Relaxed structures from a DFT study of an S vacancy near the interface of h-BN on monolayer MoS2

They can include metastable forms and reference structures, such as a clean host or a free molecule. Learned potentials proposed many of the starting structures, and made any amorphous part.

A periodic cell (B126Mo26N126S51), relaxed in r2SCAN+rVV10:
329
Lattice="11.4384 0 0 0 19.8119 0 0 0 16.3476" pbc="T T T"
S 4.296 0.755 1.505
S 1.218 1.52 1.506
S 9.573 2.282 1.501
S 6.489 3.059 1.508
S 3.422 3.836 1.53
S 0.345 4.58 1.513
S 8.684 5.334 1.512
S 10.885 7.613 1.526
S 0.792 12.897 1.546
S 9.129 13.668 1.525
S 6.05 14.434 1.516
S 2.978 15.187 1.516
S 11.336 15.962 1.513
S 8.255 16.733 1.506
S 5.174 17.496 1.503
S 2.095 18.26 1.504
S 10.453 19.03 1.501
S 7.374 19.799 1.5
S 5.583 6.172 1.554
S 2.59 6.908 1.558
S 7.728 8.388 1.561
S 1.726 9.866 1.568
S 9.999 10.63 1.55
S 6.874 11.339 1.563
S 3.871 12.076 1.562
Mo 2.535 0.237 3.057
Mo 10.892 1.003 3.054
Mo 7.811 1.772 3.054
Mo 4.736 2.536 3.065
Mo 1.656 3.299 3.067
Mo 10.013 4.058 3.06
Mo 6.928 4.832 3.073
Mo 3.86 5.609 3.108
Mo 0.778 6.351 3.08
Mo 9.116 7.099 3.081
Mo 11.34 9.369 3.095
Mo 8.225 10.127 3.119
Mo 2.115 11.635 3.12
Mo 10.452 12.413 3.091
Mo 7.361 13.17 3.082
Mo 4.299 13.925 3.079
Mo 1.219 14.697 3.076
Mo 9.571 15.462 3.067
Mo 6.493 16.227 3.061
Mo 3.415 16.985 3.059
Mo 0.334 17.755 3.058
Mo 8.693 18.523 3.054
Mo 5.614 19.286 3.054
Mo 6.01 7.897 3.153
Mo 3.025 8.634 3.154
Mo 5.158 10.843 3.156
S 4.297 0.745 4.612
S 1.212 1.509 4.613
S 9.572 2.274 4.609
S 6.498 3.039 4.617
S 3.415 3.797 4.631
S 0.331 4.562 4.622
S 8.692 5.314 4.623
S 10.884 7.593 4.637
S 0.776 12.932 4.647
S 9.127 13.695 4.633
S 6.053 14.458 4.626
S 2.98 15.213 4.625
S 11.332 15.98 4.62
S 8.253 16.745 4.613
S 5.175 17.504 4.611
S 2.094 18.264 4.611
S 10.45 19.033 4.609
S 7.375 19.798 4.607
S 5.628 6.094 4.668
S 2.523 6.861 4.67
S 7.795 8.341 4.675
S 4.729 9.122 4.724
S 1.659 9.859 4.68
S 10.015 10.639 4.652
S 6.91 11.414 4.676
S 3.876 12.165 4.676
B 9.152 1.262 7.938
N 8.061 2.205 7.927
B 8.334 3.62 7.928
N 9.697 4.092 7.93
N 7.245 4.564 7.939
B 2.615 13.525 7.948
N 3.978 13.997 7.944
N 1.525 14.469 7.941
B 4.249 15.413 7.948
N 5.611 15.885 7.949
B 10.786 16.356 7.949
B 8.334 16.828 7.938
N 9.697 17.299 7.937
N 7.245 17.772 7.94
B 9.97 18.715 7.948
B 7.517 19.187 7.945
N 8.879 19.658 7.936
B 2.615 0.318 8.04
N 6.427 0.319 7.971
B 0.165 0.789 7.995
N 3.977 0.79 8.041
N 1.526 1.261 8.036
B 6.699 1.733 7.959
N 10.514 1.733 7.959
B 4.248 2.204 8.019
B 1.798 2.676 8.018
N 5.61 2.677 7.982
N 3.159 3.148 8.023
B 10.786 3.148 7.956
N 0.709 3.619 7.984
B 5.883 4.091 7.965
B 3.432 4.562 7.993
B 0.981 5.035 7.974
N 4.793 5.035 7.978
N 2.342 5.506 7.98
B 9.969 5.508 7.956
B 7.518 5.98 7.972
N 11.33 5.979 7.967
B 5.067 6.45 7.988
N 8.879 6.452 7.98
B 2.615 6.922 7.982
N 6.429 6.923 8.002
B 0.163 7.395 7.995
N 3.977 7.394 7.992
N 1.525 7.866 7.989
B 9.151 7.867 8.032
B 6.701 8.338 8.046
N 10.513 8.338 8.034
B 4.25 8.809 8.013
B 1.798 9.281 8.002
N 3.16 9.752 8.001
N 0.708 10.225 8.023
B 3.433 11.167 7.992
B 0.98 11.639 8
N 4.795 11.638 8.01
N 2.342 12.11 7.968
B 9.968 12.111 8.048
B 7.517 12.582 8.044
N 11.329 12.582 8.008
B 5.067 13.053 7.984
N 8.878 13.054 8.037
N 6.428 13.525 7.999
B 0.163 13.997 7.968
B 9.151 14.468 7.984
B 6.7 14.94 7.965
N 10.512 14.94 7.961
N 8.062 15.412 7.957
B 1.798 15.885 7.951
N 3.16 16.357 7.958
N 0.71 16.828 7.96
B 5.883 17.3 7.958
B 3.432 17.773 7.994
B 0.982 18.244 7.991
N 4.794 18.244 7.992
N 2.343 18.715 8.024
N 11.331 19.186 7.984
B 5.065 19.659 8.004
N 8.063 8.809 8.074
N 5.612 9.28 8.053
B 10.784 9.753 8.05
B 8.335 10.224 8.088
B 5.884 10.695 8.053
N 9.696 10.696 8.084
N 7.245 11.167 8.084
N 2.615 0.317 11.238
B 6.428 0.317 11.237
N 0.164 0.789 11.237
B 3.977 0.789 11.24
B 1.526 1.261 11.24
N 9.151 1.261 11.238
N 6.7 1.733 11.241
B 10.513 1.732 11.24
N 4.25 2.204 11.245
B 8.062 2.204 11.243
N 1.798 2.676 11.247
B 5.611 2.676 11.248
N 10.786 3.148 11.247
N 1.798 15.884 11.249
B 5.611 15.884 11.249
B 3.16 16.356 11.247
N 10.786 16.356 11.244
B 0.709 16.827 11.243
N 8.335 16.827 11.242
N 5.884 17.299 11.241
B 9.696 17.299 11.24
N 3.432 17.77 11.24
B 7.245 17.771 11.238
N 0.981 18.242 11.237
B 4.794 18.242 11.238
B 2.343 18.714 11.238
N 9.968 18.714 11.235
N 7.518 19.186 11.235
B 11.33 19.186 11.236
N 5.067 19.657 11.237
B 8.879 19.658 11.235
B 3.16 3.148 11.252
B 0.709 3.619 11.252
N 8.335 3.619 11.251
N 5.884 4.091 11.258
B 9.696 4.091 11.254
N 3.432 4.563 11.264
B 7.245 4.563 11.261
N 0.981 5.035 11.264
B 4.794 5.035 11.268
B 2.343 5.506 11.27
N 9.969 5.506 11.265
N 7.518 5.978 11.273
B 11.331 5.978 11.269
N 5.066 6.45 11.282
B 8.879 6.45 11.273
N 2.615 6.921 11.283
B 6.428 6.921 11.283
N 0.164 7.393 11.279
B 3.977 7.393 11.288
B 1.526 7.865 11.285
N 9.152 7.864 11.282
N 6.7 8.336 11.291
B 10.513 8.336 11.282
N 4.249 8.808 11.296
B 8.062 8.808 11.287
N 1.798 9.28 11.29
B 5.611 9.28 11.294
B 3.16 9.752 11.293
N 10.786 9.752 11.284
B 0.709 10.223 11.285
N 8.335 10.223 11.286
N 5.883 10.695 11.292
B 9.696 10.695 11.282
N 3.432 11.167 11.289
B 7.245 11.167 11.285
N 0.981 11.639 11.28
B 4.794 11.639 11.286
B 2.343 12.11 11.279
N 9.969 12.11 11.274
N 7.517 12.582 11.275
B 11.33 12.582 11.272
N 5.066 13.054 11.274
B 8.879 13.054 11.269
N 2.615 13.525 11.269
B 6.428 13.525 11.268
N 0.164 13.997 11.262
B 3.977 13.997 11.265
B 1.526 14.469 11.259
N 9.152 14.469 11.257
N 6.7 14.941 11.255
B 10.513 14.941 11.254
N 4.249 15.412 11.253
B 8.062 15.412 11.251
B 2.617 0.317 14.434
N 3.978 0.789 14.434
N 1.528 1.26 14.441
N 2.345 18.715 14.449
N 6.429 0.318 14.497
B 0.167 0.789 14.476
B 9.154 1.26 14.534
B 6.701 1.732 14.519
N 10.516 1.731 14.515
B 4.25 2.204 14.471
B 1.8 2.675 14.477
N 5.612 2.675 14.509
N 3.161 3.147 14.483
B 10.788 3.146 14.534
N 0.711 3.618 14.518
B 3.434 4.561 14.539
B 9.154 7.866 14.524
N 10.515 8.338 14.521
N 8.065 8.809 14.509
B 10.787 9.752 14.515
B 8.337 10.223 14.489
N 9.698 10.695 14.478
N 7.247 11.166 14.497
B 9.97 12.11 14.497
B 7.519 12.581 14.501
N 11.331 12.582 14.535
N 8.88 13.053 14.491
N 6.43 13.524 14.53
B 9.153 14.468 14.523
B 6.702 14.94 14.539
N 10.514 14.94 14.54
N 8.064 15.412 14.536
B 1.8 15.885 14.547
N 5.613 15.884 14.545
N 3.162 16.357 14.535
B 10.788 16.356 14.537
N 0.711 16.828 14.524
B 8.336 16.827 14.541
B 5.884 17.3 14.521
N 9.698 17.299 14.538
B 3.434 17.772 14.485
N 7.246 17.771 14.532
B 0.984 18.243 14.483
N 4.795 18.244 14.481
B 9.971 18.714 14.52
B 7.519 19.186 14.523
N 11.333 19.186 14.484
B 5.067 19.658 14.467
N 8.881 19.657 14.53
N 8.063 2.203 14.551
B 8.336 3.619 14.567
B 5.885 4.09 14.55
N 9.699 4.09 14.569
N 7.247 4.562 14.574
B 0.983 5.033 14.551
N 4.795 5.033 14.563
N 2.345 5.505 14.566
B 9.971 5.506 14.563
B 7.52 5.978 14.567
N 11.332 5.978 14.562
B 5.069 6.449 14.583
N 8.882 6.45 14.554
B 2.617 6.921 14.591
N 6.431 6.922 14.571
B 0.165 7.394 14.558
N 3.979 7.392 14.601
N 1.528 7.865 14.587
B 6.704 8.337 14.556
B 4.252 8.808 14.604
B 1.8 9.281 14.586
N 5.614 9.28 14.587
N 3.162 9.752 14.606
N 0.71 10.224 14.555
B 5.886 10.695 14.551
B 3.435 11.167 14.594
B 0.982 11.639 14.564
N 4.797 11.638 14.57
N 2.344 12.11 14.596
B 5.069 13.053 14.561
B 2.617 13.526 14.589
B 0.165 13.997 14.553
N 3.979 13.997 14.584
N 1.527 14.469 14.578
B 4.251 15.413 14.557

A periodic cell (B126Mo26N126S51, charge -1, net moment 1 μB), relaxed in r2SCAN+rVV10:
329
Lattice="11.4384 0 0 0 19.8119 0 0 0 16.3476" pbc="T T T"
S 4.268 0.414 1.514
S 6.48 2.693 1.541
S 7.826 7.97 1.548
S 4.726 8.742 1.532
S 1.648 9.499 1.531
S 10.014 10.254 1.522
S 6.927 11.034 1.514
S 3.842 11.804 1.508
S 0.766 12.566 1.505
S 9.125 13.332 1.503
S 6.039 14.102 1.499
S 2.957 14.871 1.498
S 11.319 15.636 1.502
S 8.242 16.401 1.504
S 5.156 17.164 1.499
S 2.067 17.944 1.506
S 10.44 18.71 1.53
S 7.367 19.461 1.516
S 1.157 1.256 1.554
S 9.607 1.965 1.559
S 3.323 3.482 1.563
S 8.768 4.92 1.589
S 5.61 5.708 1.56
S 2.499 6.421 1.564
S 10.933 7.143 1.584
Mo 10.875 0.665 3.111
Mo 7.802 1.412 3.091
Mo 4.705 2.177 3.086
Mo 1.59 2.994 3.148
Mo 6.939 4.448 3.112
Mo 3.84 5.214 3.128
Mo 9.148 6.714 3.12
Mo 6.055 7.492 3.099
Mo 2.971 8.246 3.097
Mo 11.334 8.999 3.094
Mo 8.251 9.772 3.079
Mo 5.165 10.54 3.07
Mo 2.085 11.301 3.066
Mo 10.445 12.059 3.061
Mo 7.361 12.829 3.057
Mo 4.278 13.596 3.053
Mo 1.2 14.357 3.053
Mo 9.56 15.119 3.055
Mo 6.476 15.885 3.052
Mo 3.393 16.655 3.05
Mo 0.317 17.413 3.063
Mo 8.676 18.174 3.068
Mo 5.594 18.939 3.059
Mo 2.509 19.719 3.071
Mo 10.029 3.655 3.196
Mo 0.815 5.939 3.193
S 4.274 0.388 4.62
S 6.472 2.668 4.645
S 4.732 8.775 4.641
S 1.651 9.533 4.635
S 10.012 10.288 4.63
S 6.925 11.056 4.621
S 3.842 11.822 4.616
S 0.765 12.579 4.612
S 9.123 13.338 4.61
S 6.037 14.107 4.606
S 2.958 14.873 4.604
S 11.32 15.626 4.61
S 8.235 16.387 4.611
S 5.153 17.154 4.606
S 2.078 17.923 4.612
S 10.434 18.667 4.632
S 7.348 19.432 4.624
S 1.208 1.171 4.662
S 9.536 1.892 4.696
S 3.388 3.425 4.674
S 0.315 4.207 4.733
S 8.683 4.957 4.695
S 5.621 5.721 4.665
S 2.547 6.503 4.704
S 10.895 7.245 4.686
S 7.815 8.006 4.651
N 2.342 12.218 7.944
B 2.615 13.633 7.928
N 3.977 14.104 7.935
N 1.524 14.576 7.92
B 4.249 15.52 7.927
B 1.797 15.992 7.917
N 5.611 15.991 7.947
N 3.16 16.464 7.915
B 10.784 16.463 7.947
N 0.708 16.936 7.932
B 5.883 17.407 7.944
B 3.432 17.88 7.95
N 7.244 17.879 7.946
B 2.615 0.426 8.043
N 6.427 0.426 7.981
B 0.165 0.898 8.038
N 3.976 0.898 8.049
B 9.152 1.369 7.991
B 6.699 1.842 7.997
N 10.514 1.84 8.037
N 8.062 2.312 7.991
N 5.609 2.784 8.035
B 10.786 3.255 8.048
B 8.334 3.727 7.991
B 5.882 4.199 8.015
N 9.697 4.198 8.012
N 7.244 4.67 7.987
N 4.792 5.142 8.03
B 9.969 5.613 8
B 7.517 6.085 7.978
N 11.33 6.085 8.02
B 5.066 6.556 7.996
N 8.879 6.558 7.982
B 2.614 7.027 8.004
N 6.428 7.029 7.982
B 0.163 7.5 7.997
N 3.976 7.5 7.991
N 1.525 7.972 7.986
B 9.151 7.973 7.997
B 6.701 8.444 7.997
N 10.513 8.445 8.003
B 4.25 8.915 7.978
N 8.062 8.917 8.017
B 1.797 9.387 7.968
N 5.612 9.388 8
N 3.16 9.859 7.963
B 10.784 9.86 8.006
N 0.708 10.332 7.981
B 8.334 10.332 8.04
B 5.884 10.803 8.014
N 9.695 10.804 8.042
B 3.433 11.274 7.96
B 0.98 11.746 7.968
N 4.795 11.746 7.989
B 9.967 12.218 8.029
B 7.517 12.689 8.042
N 11.329 12.69 7.991
B 5.067 13.161 7.979
N 8.878 13.162 8.046
N 6.428 13.632 8.014
B 0.162 14.104 7.958
B 9.15 14.576 8.003
B 6.7 15.047 7.982
N 10.511 15.048 7.971
N 8.061 15.519 7.989
B 8.334 16.935 7.956
N 9.695 17.407 7.951
B 0.981 18.352 7.968
N 4.793 18.352 7.958
N 2.343 18.823 7.989
B 9.969 18.823 7.962
B 7.517 19.295 7.955
N 11.331 19.294 7.992
B 5.065 19.767 7.992
N 8.879 19.766 7.965
N 1.526 1.368 8.085
B 4.248 2.313 8.064
B 1.798 2.784 8.1
N 3.159 3.255 8.103
N 0.709 3.726 8.096
B 3.431 4.67 8.064
B 0.981 5.141 8.057
N 2.342 5.613 8.055
N 7.245 11.275 8.053
N 0.984 11.743 11.249
B 4.796 11.743 11.247
B 2.345 12.215 11.245
N 9.971 12.215 11.246
N 7.52 12.687 11.242
B 11.332 12.687 11.244
N 5.068 13.158 11.239
B 8.882 13.158 11.241
N 2.618 13.63 11.237
B 6.43 13.63 11.238
N 0.167 14.102 11.237
B 3.979 14.102 11.236
B 1.528 14.574 11.236
N 9.154 14.574 11.237
N 6.703 15.046 11.235
B 10.515 15.046 11.238
N 4.252 15.517 11.234
B 8.065 15.517 11.237
N 1.801 15.989 11.237
B 5.614 15.989 11.236
B 3.162 16.461 11.238
N 10.788 16.461 11.24
B 0.711 16.933 11.242
N 8.337 16.932 11.242
N 5.886 17.404 11.242
B 9.698 17.404 11.246
N 3.435 17.875 11.245
B 7.247 17.876 11.246
B 4.796 18.348 11.249
N 2.618 0.422 11.27
B 6.43 0.422 11.265
N 0.166 0.894 11.279
B 3.979 0.894 11.271
B 1.528 1.366 11.282
N 9.154 1.365 11.281
N 6.703 1.837 11.278
B 10.515 1.837 11.288
N 4.252 2.309 11.283
B 8.064 2.309 11.285
N 1.8 2.781 11.296
B 5.613 2.781 11.284
B 3.162 3.252 11.293
N 10.787 3.252 11.301
B 0.711 3.724 11.301
N 8.336 3.724 11.295
N 5.886 4.196 11.291
B 9.698 4.196 11.3
N 3.435 4.668 11.296
B 7.247 4.668 11.293
N 0.983 5.139 11.305
B 4.796 5.139 11.292
B 2.345 5.611 11.299
N 9.971 5.611 11.301
N 7.52 6.083 11.292
B 11.332 6.083 11.3
N 5.069 6.555 11.288
B 8.881 6.554 11.293
N 2.618 7.026 11.291
B 6.43 7.026 11.286
N 0.167 7.498 11.291
B 3.979 7.498 11.284
B 1.528 7.969 11.284
N 9.154 7.969 11.284
N 6.703 8.441 11.275
B 10.516 8.441 11.28
N 4.251 8.913 11.272
B 8.065 8.913 11.273
N 1.801 9.385 11.27
B 5.613 9.384 11.267
B 3.162 9.856 11.264
N 10.788 9.856 11.266
B 0.711 10.328 11.262
N 8.337 10.328 11.26
N 5.885 10.8 11.254
B 9.699 10.8 11.257
N 3.434 11.272 11.251
B 7.247 11.271 11.252
N 0.983 18.347 11.252
B 2.345 18.819 11.255
N 9.971 18.819 11.257
N 7.52 19.291 11.258
B 11.332 19.291 11.263
N 5.069 19.762 11.26
B 8.881 19.763 11.265
N 7.25 11.268 14.447
B 7.521 12.682 14.438
N 8.882 13.154 14.43
B 2.619 0.42 14.487
N 6.431 0.419 14.538
B 0.169 0.891 14.524
N 3.981 0.891 14.478
N 1.53 1.362 14.487
B 4.253 2.306 14.495
B 1.802 2.777 14.515
N 5.614 2.777 14.527
N 3.163 3.249 14.491
B 3.435 4.663 14.533
N 2.347 5.606 14.55
N 8.067 8.911 14.536
N 5.616 9.382 14.533
B 10.789 9.853 14.532
N 0.712 10.325 14.542
B 8.338 10.325 14.483
B 5.888 10.796 14.493
N 9.7 10.797 14.473
B 3.437 11.268 14.539
B 0.984 11.74 14.527
N 4.799 11.739 14.499
N 2.346 12.211 14.539
B 9.971 12.211 14.461
N 11.333 12.683 14.49
B 5.071 13.154 14.494
B 2.619 13.626 14.542
N 6.432 13.625 14.454
B 0.167 14.098 14.512
N 3.982 14.097 14.529
N 1.529 14.569 14.545
B 9.154 14.568 14.468
B 6.704 15.04 14.485
N 10.516 15.041 14.498
B 4.253 15.513 14.537
N 8.065 15.512 14.482
N 5.615 15.984 14.52
B 10.789 16.456 14.531
N 0.712 16.928 14.543
B 8.338 16.927 14.527
B 5.887 17.4 14.534
N 9.7 17.399 14.539
B 3.436 17.873 14.529
N 7.248 17.871 14.542
B 0.986 18.344 14.529
N 4.798 18.344 14.525
N 2.347 18.816 14.506
N 11.335 19.287 14.528
B 5.07 19.76 14.515
B 9.156 1.362 14.571
B 6.704 1.835 14.553
N 10.518 1.833 14.55
N 8.066 2.305 14.581
B 10.79 3.248 14.578
N 0.713 3.72 14.568
B 8.338 3.72 14.601
B 5.886 4.192 14.565
N 9.701 4.191 14.601
N 7.248 4.664 14.604
B 0.985 5.135 14.575
N 4.797 5.135 14.554
B 9.973 5.607 14.609
B 7.521 6.079 14.61
N 11.334 6.078 14.592
B 5.07 6.55 14.579
N 8.883 6.551 14.613
B 2.619 7.021 14.576
N 6.432 7.023 14.591
B 0.168 7.494 14.589
N 3.981 7.494 14.575
N 1.53 7.966 14.584
B 9.155 7.967 14.578
B 6.705 8.438 14.557
N 10.517 8.439 14.57
B 4.254 8.909 14.564
B 1.802 9.381 14.572
N 3.164 9.853 14.562
B 1.802 15.985 14.551
N 3.164 16.457 14.551
B 9.973 18.815 14.55
B 7.521 19.287 14.556
N 8.883 19.758 14.562

A periodic cell (B126Mo26N126S51, charge -1, net moment 1 μB), relaxed in r2SCAN+rVV10:
329
Lattice="11.4384 0 0 0 19.8119 0 0 0 16.3476" pbc="T T T"
S 4.205 0.593 1.506
S 1.127 1.36 1.506
S 9.485 2.125 1.504
S 6.403 2.896 1.513
S 3.336 3.669 1.532
S 0.263 4.425 1.515
S 8.6 5.179 1.524
S 10.81 7.458 1.527
S 9.924 10.476 1.544
S 0.701 12.75 1.543
S 9.035 13.512 1.524
S 5.957 14.275 1.524
S 2.886 15.037 1.518
S 11.244 15.809 1.512
S 8.161 16.575 1.506
S 5.081 17.338 1.505
S 2.002 18.104 1.504
S 10.361 18.872 1.501
S 7.283 19.637 1.501
S 5.504 5.995 1.554
S 2.526 6.754 1.556
S 7.639 8.214 1.576
S 1.661 9.721 1.56
S 6.768 11.186 1.578
S 3.773 11.937 1.556
Mo 2.443 0.077 3.057
Mo 10.802 0.844 3.055
Mo 7.725 1.608 3.057
Mo 4.648 2.369 3.069
Mo 1.57 3.136 3.068
Mo 9.932 3.901 3.064
Mo 6.844 4.661 3.084
Mo 3.781 5.435 3.11
Mo 0.706 6.197 3.079
Mo 9.044 6.943 3.09
Mo 2.97 8.491 3.143
Mo 11.269 9.218 3.09
Mo 8.155 9.974 3.11
Mo 2.024 11.497 3.12
Mo 10.367 12.261 3.087
Mo 7.274 13.016 3.09
Mo 4.2 13.779 3.087
Mo 1.126 14.549 3.076
Mo 9.48 15.307 3.065
Mo 6.4 16.071 3.063
Mo 3.321 16.833 3.061
Mo 0.241 17.599 3.057
Mo 8.601 18.363 3.054
Mo 5.523 19.124 3.056
Mo 5.936 7.681 3.19
Mo 5.037 10.734 3.188
S 4.204 0.58 4.614
S 1.121 1.348 4.613
S 9.486 2.115 4.611
S 6.413 2.868 4.623
S 3.326 3.63 4.634
S 0.252 4.41 4.622
S 8.615 5.159 4.629
S 10.817 7.443 4.634
S 9.939 10.483 4.644
S 0.682 12.783 4.647
S 9.041 13.54 4.633
S 5.963 14.303 4.63
S 2.883 15.068 4.628
S 11.238 15.827 4.619
S 8.161 16.587 4.613
S 5.082 17.346 4.613
S 2 18.108 4.611
S 10.359 18.874 4.608
S 7.285 19.634 4.608
S 5.542 5.898 4.692
S 2.454 6.71 4.662
S 7.744 8.2 4.681
S 4.666 8.969 4.727
S 1.587 9.709 4.671
S 6.851 11.255 4.678
S 3.765 12.038 4.697
B 9.177 1.309 7.943
N 8.086 2.253 7.946
B 8.359 3.668 7.941
N 9.722 4.139 7.941
N 1.55 14.516 7.949
B 4.274 15.46 7.94
B 1.823 15.932 7.94
N 5.636 15.932 7.947
N 3.185 16.404 7.94
B 10.81 16.402 7.947
N 0.734 16.876 7.946
B 8.359 16.874 7.941
B 5.908 17.347 7.949
N 9.721 17.347 7.936
N 7.27 17.819 7.939
B 9.994 18.762 7.939
B 7.542 19.235 7.944
N 8.904 19.706 7.936
B 2.641 0.366 8.033
N 6.452 0.366 7.978
B 0.19 0.837 7.991
N 4.002 0.838 8.047
N 1.551 1.309 8.039
B 6.724 1.782 7.976
N 10.539 1.78 7.967
B 4.273 2.253 8.042
B 1.823 2.724 8.036
N 5.635 2.724 8.012
B 10.811 3.196 7.967
N 0.734 3.667 8.004
B 5.907 4.14 7.991
B 3.457 4.61 8.024
N 7.269 4.611 7.956
B 1.006 5.082 7.99
N 4.818 5.082 8.012
N 2.368 5.553 8.007
B 9.994 5.556 7.954
B 7.542 6.028 7.969
N 11.355 6.026 7.97
B 5.091 6.498 7.997
N 8.904 6.499 7.969
B 2.64 6.97 7.991
N 6.453 6.97 7.998
B 0.189 7.443 7.988
N 4.002 7.441 7.999
N 1.55 7.914 7.991
B 9.176 7.915 8.015
B 6.726 8.386 8.032
N 10.538 8.386 8.021
B 4.275 8.857 8.006
B 1.823 9.329 8.001
N 5.637 9.328 8.045
N 3.185 9.8 8.003
B 10.81 9.801 8.046
N 0.733 10.272 8.029
B 3.458 11.215 7.998
B 1.005 11.687 8.014
N 4.82 11.686 8.019
N 2.367 12.158 7.987
N 11.354 12.63 8.032
B 5.092 13.1 7.992
B 2.64 13.572 7.957
N 6.454 13.572 8.015
B 0.188 14.044 7.984
N 4.002 14.044 7.95
B 9.176 14.515 8.003
B 6.725 14.987 7.975
N 10.537 14.988 7.979
N 8.087 15.459 7.974
B 3.457 17.82 7.972
B 1.007 18.291 7.97
N 4.819 18.292 7.978
N 2.369 18.763 8.002
N 11.356 19.234 7.969
B 5.091 19.707 8.001
N 3.184 3.195 8.055
N 8.088 8.857 8.061
B 8.36 10.272 8.084
B 5.91 10.743 8.052
N 9.721 10.744 8.088
N 7.271 11.215 8.092
B 9.993 12.158 8.064
B 7.543 12.629 8.059
N 8.903 13.101 8.062
N 2.641 0.365 11.24
B 6.454 0.365 11.24
N 0.19 0.837 11.239
B 4.003 0.837 11.242
B 1.552 1.309 11.243
N 9.178 1.308 11.241
N 6.727 1.78 11.245
B 10.539 1.78 11.243
N 4.276 2.252 11.249
B 8.088 2.252 11.247
N 1.825 15.932 11.248
B 5.637 15.931 11.249
B 3.186 16.403 11.246
N 10.812 16.403 11.243
B 0.735 16.875 11.242
N 8.361 16.875 11.241
N 5.91 17.346 11.241
B 9.722 17.347 11.24
N 3.459 17.818 11.24
B 7.271 17.818 11.239
N 1.007 18.29 11.238
B 4.82 18.29 11.239
B 2.369 18.762 11.238
N 9.995 18.762 11.236
N 7.544 19.233 11.237
B 11.356 19.233 11.237
N 5.093 19.705 11.239
B 8.905 19.705 11.237
N 1.824 2.724 11.251
B 5.637 2.724 11.253
B 3.186 3.196 11.256
N 10.812 3.195 11.252
B 0.735 3.667 11.257
N 8.361 3.667 11.256
N 5.91 4.139 11.264
B 9.722 4.139 11.259
N 3.458 4.611 11.269
B 7.271 4.611 11.267
N 1.007 5.082 11.269
B 4.82 5.082 11.274
B 2.369 5.554 11.275
N 9.995 5.554 11.27
N 7.544 6.026 11.278
B 11.357 6.026 11.274
N 5.093 6.497 11.287
B 8.905 6.497 11.279
N 2.641 6.969 11.288
B 6.454 6.969 11.288
N 0.19 7.44 11.283
B 4.003 7.441 11.293
B 1.552 7.912 11.289
N 9.178 7.912 11.286
N 6.726 8.384 11.296
B 10.539 8.384 11.286
N 4.275 8.856 11.3
B 8.088 8.856 11.291
N 1.824 9.327 11.292
B 5.637 9.328 11.298
B 3.186 9.799 11.295
N 10.812 9.799 11.286
B 0.735 10.271 11.286
N 8.361 10.271 11.289
N 5.909 10.743 11.294
B 9.722 10.742 11.283
N 3.458 11.214 11.29
B 7.271 11.214 11.287
N 1.007 11.686 11.28
B 4.82 11.686 11.287
B 2.369 12.157 11.28
N 9.995 12.158 11.274
N 7.543 12.63 11.276
B 11.356 12.629 11.271
N 5.092 13.101 11.275
B 8.905 13.101 11.269
N 2.641 13.573 11.268
B 6.454 13.573 11.269
N 0.191 14.045 11.261
B 4.003 14.044 11.265
B 1.552 14.516 11.259
N 9.178 14.517 11.257
N 6.727 14.988 11.255
B 10.539 14.988 11.253
N 4.276 15.46 11.253
B 8.088 15.46 11.251
B 2.642 0.365 14.443
N 4.003 0.837 14.432
N 1.553 1.308 14.441
N 6.453 0.365 14.494
B 0.192 0.836 14.484
B 9.178 1.308 14.534
B 6.726 1.78 14.509
N 10.541 1.779 14.513
B 4.275 2.252 14.456
N 8.088 2.251 14.541
B 1.825 2.723 14.465
N 5.636 2.723 14.489
N 3.186 3.194 14.46
B 10.813 3.194 14.531
N 0.736 3.665 14.505
B 5.909 4.138 14.538
B 3.458 4.609 14.522
B 1.008 5.081 14.546
N 4.819 5.08 14.547
N 10.54 8.385 14.539
N 8.089 8.856 14.534
B 10.812 9.8 14.521
N 0.735 10.271 14.548
B 8.362 10.271 14.501
N 9.723 10.742 14.475
N 7.272 11.213 14.498
B 1.007 11.686 14.549
B 9.994 12.156 14.48
B 7.544 12.627 14.49
N 11.355 12.629 14.509
N 8.905 13.1 14.466
N 6.455 13.571 14.515
B 0.19 14.043 14.533
B 9.177 14.514 14.501
B 6.727 14.986 14.528
N 10.539 14.987 14.518
N 8.088 15.458 14.517
N 5.638 15.931 14.546
B 10.812 16.402 14.536
N 0.735 16.875 14.535
B 8.36 16.873 14.536
B 5.909 17.346 14.53
N 9.723 17.346 14.538
B 3.459 17.819 14.507
N 7.271 17.818 14.534
B 1.008 18.29 14.504
N 4.82 18.291 14.496
N 2.37 18.762 14.471
B 9.996 18.761 14.53
B 7.543 19.233 14.526
N 11.358 19.233 14.499
B 5.092 19.706 14.473
N 8.906 19.705 14.533
B 8.361 3.666 14.565
N 9.723 4.137 14.57
N 7.271 4.609 14.571
N 2.369 5.552 14.553
B 9.995 5.553 14.577
B 7.544 6.025 14.584
N 11.357 6.025 14.57
B 5.093 6.496 14.59
N 8.906 6.497 14.579
B 2.642 6.968 14.595
N 6.455 6.968 14.587
B 0.19 7.441 14.573
N 4.004 7.439 14.611
N 1.552 7.912 14.593
B 9.178 7.913 14.552
B 6.728 8.384 14.581
B 4.277 8.855 14.617
B 1.825 9.328 14.592
N 5.639 9.327 14.601
N 3.187 9.799 14.609
B 5.911 10.742 14.56
B 3.459 11.214 14.592
N 4.822 11.685 14.566
N 2.369 12.157 14.578
B 5.094 13.1 14.555
B 2.641 13.572 14.579
N 4.004 14.044 14.576
N 1.551 14.516 14.565
B 4.276 15.459 14.562
B 1.825 15.931 14.555
N 3.187 16.404 14.551
